Relaxed structures from a DFT study of CH3CH2CHC adsorbed on Si-terminated NbSi2(10-12)

They can include metastable forms and reference structures, such as a clean host or a free molecule. Learned potentials proposed many of the starting structures, and made any amorphous part.

A slab (C4H6Nb27Si60), relaxed in rev-vdW-DF2 with the first 45 atoms held:
97
Lattice="14.3393 0 0 -4.658 10.7008 0 0 0 25" pbc="T T F"
Si 10.837 1.617 6
Si 6.56 2.243 6.037
Si -0.275 5.184 6
Si 9.787 5.81 6.037
Si 2.952 8.751 6
Si -1.325 9.377 6.037
Si 13.782 0.504 6.487
Si 2.67 4.071 6.487
Si 5.897 7.638 6.487
Nb 8.364 0.541 6.881
Si 4.105 1.081 6.863
Nb 11.592 4.108 6.881
Si 7.332 4.648 6.863
Nb 0.479 7.674 6.881
Si 10.559 8.215 6.863
Nb 0.284 2.986 7.313
Nb 3.511 6.553 7.313
Nb 6.738 10.12 7.313
Nb 1.702 0.082 7.744
Nb 4.929 3.648 7.744
Nb 8.156 7.215 7.744
Si 9.119 3.031 7.763
Si -1.993 6.598 7.763
Si 1.234 10.165 7.763
Si 12.238 1.901 8.138
Si 1.126 5.468 8.138
Si 4.353 9.035 8.138
Si 6.803 2.023 8.588
Si 2.526 2.649 8.626
Si 10.03 5.59 8.588
Si 5.753 6.216 8.626
Si -1.082 9.157 8.588
Si 8.981 9.783 8.626
Si 9.748 0.911 9.076
Si -1.364 4.478 9.076
Si 1.863 8.045 9.076
Nb 4.331 0.947 9.47
Si 0.071 1.487 9.451
Nb 7.558 4.514 9.47
Si 3.298 5.054 9.451
Nb 10.785 8.081 9.47
Si 6.525 8.621 9.451
Nb 10.589 3.393 9.901
Nb -0.523 6.96 9.901
Nb 2.704 10.526 9.901
Nb 12.005 0.49 10.302
Si 5.082 3.425 10.324
Nb 0.897 4.06 10.309
Si 8.313 6.99 10.342
Nb 4.121 7.62 10.298
Si -2.792 10.559 10.328
Si 8.221 2.298 10.703
Si 11.462 5.853 10.694
Si 0.339 9.435 10.709
Si 12.835 3.064 11.173
Si 1.728 6.638 11.181
Si 9.184 9.576 11.22
Si 4.955 10.177 11.162
Si 2.726 2.426 11.25
Si 5.975 6.012 11.275
Si 5.712 1.312 11.703
Si 8.936 4.892 11.691
Si -2.162 8.427 11.703
Nb 0.3 1.388 12.043
Nb 3.537 4.946 12.042
Nb 6.785 8.492 12.076
Si 10.453 1.91 12.205
Si -0.637 5.455 12.205
Si 2.582 9.033 12.208
Nb 3.371 0.199 12.414
Nb 6.59 3.74 12.419
Nb 9.793 7.364 12.463
Si 12.206 0.295 12.925
Nb 7.975 0.883 12.856
Si 1.163 3.789 12.949
Nb 11.192 4.467 12.858
Si 4.362 7.378 12.924
Nb 0.082 8.02 12.866
Si -3.619 9.802 13.129
Si 4.193 2.623 13.203
Si 7.346 6.002 13.369
Si 12.836 2.649 13.579
Si 8.935 3.282 13.617
Si 1.69 6.161 13.574
Si -2.162 6.824 13.596
Si 4.987 9.778 13.579
Si 1.049 10.421 13.603
C 7.969 7.657 13.777
C 8.868 8.215 14.694
H 8.822 9.315 14.795
H 9.629 6.472 15.703
C 9.382 7.522 15.934
H -2.891 8.217 15.961
H 8.528 7.486 16.641
C 10.553 8.228 16.606
H -4.028 9.281 16.821
H 10.817 7.741 17.555

A slab (C4H6Nb27Si60), relaxed in rev-vdW-DF2 with the first 45 atoms held:
97
Lattice="14.3393 0 0 -4.658 10.7008 0 0 0 25" pbc="T T F"
Si 10.837 1.617 6
Si 6.56 2.243 6.037
Si -0.275 5.184 6
Si 9.787 5.81 6.037
Si 2.952 8.751 6
Si -1.325 9.377 6.037
Si 13.782 0.504 6.487
Si 2.67 4.071 6.487
Si 5.897 7.638 6.487
Nb 8.364 0.541 6.881
Si 4.105 1.081 6.863
Nb 11.592 4.108 6.881
Si 7.332 4.648 6.863
Nb 0.479 7.674 6.881
Si 10.559 8.215 6.863
Nb 0.284 2.986 7.313
Nb 3.511 6.553 7.313
Nb 6.738 10.12 7.313
Nb 1.702 0.082 7.744
Nb 4.929 3.648 7.744
Nb 8.156 7.215 7.744
Si 9.119 3.031 7.763
Si -1.993 6.598 7.763
Si 1.234 10.165 7.763
Si 12.238 1.901 8.138
Si 1.126 5.468 8.138
Si 4.353 9.035 8.138
Si 6.803 2.023 8.588
Si 2.526 2.649 8.626
Si 10.03 5.59 8.588
Si 5.753 6.216 8.626
Si -1.082 9.157 8.588
Si 8.981 9.783 8.626
Si 9.748 0.911 9.076
Si -1.364 4.478 9.076
Si 1.863 8.045 9.076
Nb 4.331 0.947 9.47
Si 0.071 1.487 9.451
Nb 7.558 4.514 9.47
Si 3.298 5.054 9.451
Nb 10.785 8.081 9.47
Si 6.525 8.621 9.451
Nb 10.589 3.393 9.901
Nb -0.523 6.96 9.901
Nb 2.704 10.526 9.901
Nb 12.007 0.505 10.311
Si 5.09 3.424 10.322
Nb 0.89 4.061 10.312
Si 8.32 7.02 10.315
Nb 4.123 7.626 10.312
Si -2.798 10.56 10.322
Si 8.223 2.299 10.716
Si 11.447 5.87 10.711
Si 0.336 9.434 10.711
Si 12.833 3.066 11.171
Si 1.711 6.63 11.171
Si 9.191 9.571 11.239
Si 4.935 10.181 11.239
Si 2.713 2.42 11.257
Si 5.956 6.012 11.321
Si 5.71 1.322 11.729
Si 8.919 4.885 11.729
Si -2.185 8.473 11.715
Nb 3.518 4.935 12.013
Nb 6.775 8.532 11.973
Nb 0.294 1.378 12.051
Si 10.437 1.958 12.183
Si -0.671 5.476 12.204
Si 2.561 9.062 12.215
Nb 3.353 0.201 12.413
Nb 6.573 3.753 12.403
Nb 9.811 7.334 12.4
Si 12.19 0.316 12.946
Nb 7.991 0.884 12.869
Si 1.137 3.824 12.945
Nb 11.175 4.477 12.872
Nb 0.075 8.023 12.864
Si 4.152 7.326 12.96
Si 4.195 2.641 13.208
Si -3.723 9.761 13.224
Si 7.4 6.318 13.337
Si 12.859 2.688 13.579
Si 8.895 3.309 13.629
Si 1.741 6.196 13.58
Si -2.202 6.882 13.602
Si 1.036 10.438 13.622
Si 5.287 9.929 13.742
C 5.583 8.04 13.906
C 6.38 7.162 14.846
H 4.952 5.593 15.246
H 7.153 7.746 15.377
C 5.601 6.281 15.816
H 4.005 7.705 16.258
H 6.317 5.646 16.366
C 4.753 7.099 16.793
H 5.378 7.786 17.384
H 4.215 6.442 17.493

A slab (C4H6Nb27Si60), relaxed in rev-vdW-DF2 with the first 45 atoms held:
97
Lattice="14.3393 0 0 -4.658 10.7008 0 0 0 25" pbc="T T F"
Si 10.837 1.617 6
Si 6.56 2.243 6.037
Si -0.275 5.184 6
Si 9.787 5.81 6.037
Si 2.952 8.751 6
Si -1.325 9.377 6.037
Si 13.782 0.504 6.487
Si 2.67 4.071 6.487
Si 5.897 7.638 6.487
Nb 8.364 0.541 6.881
Si 4.105 1.081 6.863
Nb 11.592 4.108 6.881
Si 7.332 4.648 6.863
Nb 0.479 7.674 6.881
Si 10.559 8.215 6.863
Nb 0.284 2.986 7.313
Nb 3.511 6.553 7.313
Nb 6.738 10.12 7.313
Nb 1.702 0.082 7.744
Nb 4.929 3.648 7.744
Nb 8.156 7.215 7.744
Si 9.119 3.031 7.763
Si -1.993 6.598 7.763
Si 1.234 10.165 7.763
Si 12.238 1.901 8.138
Si 1.126 5.468 8.138
Si 4.353 9.035 8.138
Si 6.803 2.023 8.588
Si 2.526 2.649 8.626
Si 10.03 5.59 8.588
Si 5.753 6.216 8.626
Si -1.082 9.157 8.588
Si 8.981 9.783 8.626
Si 9.748 0.911 9.076
Si -1.364 4.478 9.076
Si 1.863 8.045 9.076
Nb 4.331 0.947 9.47
Si 0.071 1.487 9.451
Nb 7.558 4.514 9.47
Si 3.298 5.054 9.451
Nb 10.785 8.081 9.47
Si 6.525 8.621 9.451
Nb 10.589 3.393 9.901
Nb -0.523 6.96 9.901
Nb 2.704 10.526 9.901
Nb 12.006 0.486 10.299
Si 5.093 3.425 10.329
Nb 0.893 4.057 10.302
Si 8.309 6.992 10.324
Nb 4.124 7.628 10.309
Si -2.8 10.557 10.34
Si 8.224 2.301 10.71
Si 11.448 5.865 10.703
Si 0.35 9.42 10.693
Si 2.73 2.442 11.22
Si 12.841 3.043 11.162
Si 1.723 6.631 11.173
Si 4.954 10.205 11.181
Si 5.953 5.993 11.251
Si 9.202 9.579 11.274
Si 5.725 1.291 11.702
Si 8.939 4.88 11.703
Si -2.177 8.458 11.691
Nb 3.527 4.955 12.042
Nb 6.765 8.514 12.042
Nb 0.333 1.359 12.077
Si 10.467 1.899 12.208
Si -0.658 5.477 12.206
Si 2.586 9.025 12.208
Nb 6.599 3.766 12.415
Nb 9.817 7.308 12.419
Nb 3.341 0.227 12.457
Si 12.248 0.245 12.925
Nb 7.967 0.886 12.87
Si 1.096 3.861 12.927
Nb 11.202 4.45 12.856
Si 4.388 7.357 12.95
Nb 0.079 8.035 12.857
Si 4.269 2.665 13.127
Si 7.42 6.19 13.203
Si -3.766 9.572 13.365
Si 12.873 2.644 13.579
Si 8.937 3.289 13.603
Si 1.722 6.215 13.58
Si -2.177 6.849 13.617
Si 4.918 9.728 13.574
Si 1.062 10.398 13.605
C 1.516 0.527 13.777
C 2.438 1.062 14.685
H 2.401 2.159 14.807
H -1.566 9.973 15.683
C 2.94 0.339 15.914
H 3.918 0.746 16.22
H 0.958 0.054 16.782
C 1.928 0.493 17.059
H 1.763 1.553 17.302
H -2.369 10.687 17.966

A slab (C4H6Nb27Si60), relaxed in rev-vdW-DF2 with the first 45 atoms held:
97
Lattice="14.3393 0 0 -4.658 10.7008 0 0 0 25" pbc="T T F"
Si 10.837 1.617 6
Si 6.56 2.243 6.037
Si -0.275 5.184 6
Si 9.787 5.81 6.037
Si 2.952 8.751 6
Si -1.325 9.377 6.037
Si 13.782 0.504 6.487
Si 2.67 4.071 6.487
Si 5.897 7.638 6.487
Nb 8.364 0.541 6.881
Si 4.105 1.081 6.863
Nb 11.592 4.108 6.881
Si 7.332 4.648 6.863
Nb 0.479 7.674 6.881
Si 10.559 8.215 6.863
Nb 0.284 2.986 7.313
Nb 3.511 6.553 7.313
Nb 6.738 10.12 7.313
Nb 1.702 0.082 7.744
Nb 4.929 3.648 7.744
Nb 8.156 7.215 7.744
Si 9.119 3.031 7.763
Si -1.993 6.598 7.763
Si 1.234 10.165 7.763
Si 12.238 1.901 8.138
Si 1.126 5.468 8.138
Si 4.353 9.035 8.138
Si 6.803 2.023 8.588
Si 2.526 2.649 8.626
Si 10.03 5.59 8.588
Si 5.753 6.216 8.626
Si -1.082 9.157 8.588
Si 8.981 9.783 8.626
Si 9.748 0.911 9.076
Si -1.364 4.478 9.076
Si 1.863 8.045 9.076
Nb 4.331 0.947 9.47
Si 0.071 1.487 9.451
Nb 7.558 4.514 9.47
Si 3.298 5.054 9.451
Nb 10.785 8.081 9.47
Si 6.525 8.621 9.451
Nb 10.589 3.393 9.901
Nb -0.523 6.96 9.901
Nb 2.704 10.526 9.901
Nb 12.01 0.503 10.308
Si 5.091 3.433 10.321
Nb 0.89 4.069 10.313
Si 8.31 6.991 10.318
Nb 4.117 7.621 10.319
Si -2.796 10.56 10.318
Si 8.23 2.293 10.706
Si 11.447 5.864 10.706
Si 0.328 9.433 10.698
Si 12.832 3.054 11.158
Si 1.716 6.619 11.211
Si 9.182 9.567 11.246
Si 4.953 10.188 11.157
Si 2.699 2.439 11.261
Si 5.966 5.998 11.252
Si 5.712 1.307 11.694
Si 8.936 4.885 11.698
Si -2.192 8.462 11.702
Nb 0.298 1.382 12.047
Nb 6.773 8.52 12.044
Nb 3.542 4.944 12.069
Si 10.461 1.928 12.219
Si -0.723 5.465 12.154
Si 2.524 9.069 12.193
Nb 3.354 0.198 12.401
Nb 6.597 3.755 12.397
Nb 9.812 7.332 12.401
Nb 0.053 8.032 12.848
Si 12.286 0.345 12.932
Nb 7.962 0.906 12.869
Nb 11.181 4.465 12.867
Si 4.437 7.677 12.941
Si 1.117 3.928 12.965
Si 4.208 2.599 13.17
Si 7.479 6.211 13.2
Si -3.696 9.77 13.207
Si 13.004 2.829 13.578
Si 8.908 3.312 13.62
Si -2.197 6.872 13.617
Si 5.278 10.137 13.583
Si 1.032 10.434 13.63
Si 1.707 6.266 13.707
C 3.586 6.354 13.969
C 4.263 5.441 14.767
H 5.364 5.485 14.788
H 2.7 4.186 15.579
H 4.861 2.842 15.84
C 3.646 4.659 15.897
C 4.586 3.644 16.543
H 3.352 5.413 16.655
H 5.518 4.128 16.874
H 4.115 3.176 17.418
